Relaxed structures: Pd5Al3 with Au on 6 of 20 Pd sites and Sn on 4 of 12 Al sites

The cell and atoms relaxed within their starting symmetry. The learned potential PET-MAD chose the sites of any additives.

The crystal (Al4Au3Pd7Sn2), relaxed in r2SCAN:
{"group": "Pm", "cell": {"a": 5.52, "b": 4.196, "c": 10.974, "beta": 93.02}, "sites": [["Al", "1a", 0.0089, 0, 0.0072], ["Al", "1a", 0.5036, 0, 0.4938], ["Al", "1b", 0.159, 0.5, 0.3476], ["Al", "1b", 0.6841, 0.5, 0.1425], ["Au", "1a", 0.0111, 0, 0.4823], ["Au", "1a", 0.4117, 0, 0.261], ["Au", "1a", 0.5535, 0, 0.7405], ["Pd", "1a", 0.06, 0, 0.7692], ["Pd", "1a", 0.5315, 0, 0.0152], ["Pd", "1a", 0.905, 0, 0.2281], ["Pd", "1b", 0.1896, 0.5, 0.1119], ["Pd", "1b", 0.3216, 0.5, 0.5813], ["Pd", "1b", 0.6794, 0.5, 0.393], ["Pd", "1b", 0.8227, 0.5, 0.9109], ["Sn", "1b", 0.3233, 0.5, 0.8711], ["Sn", "1b", 0.8352, 0.5, 0.6443]]}
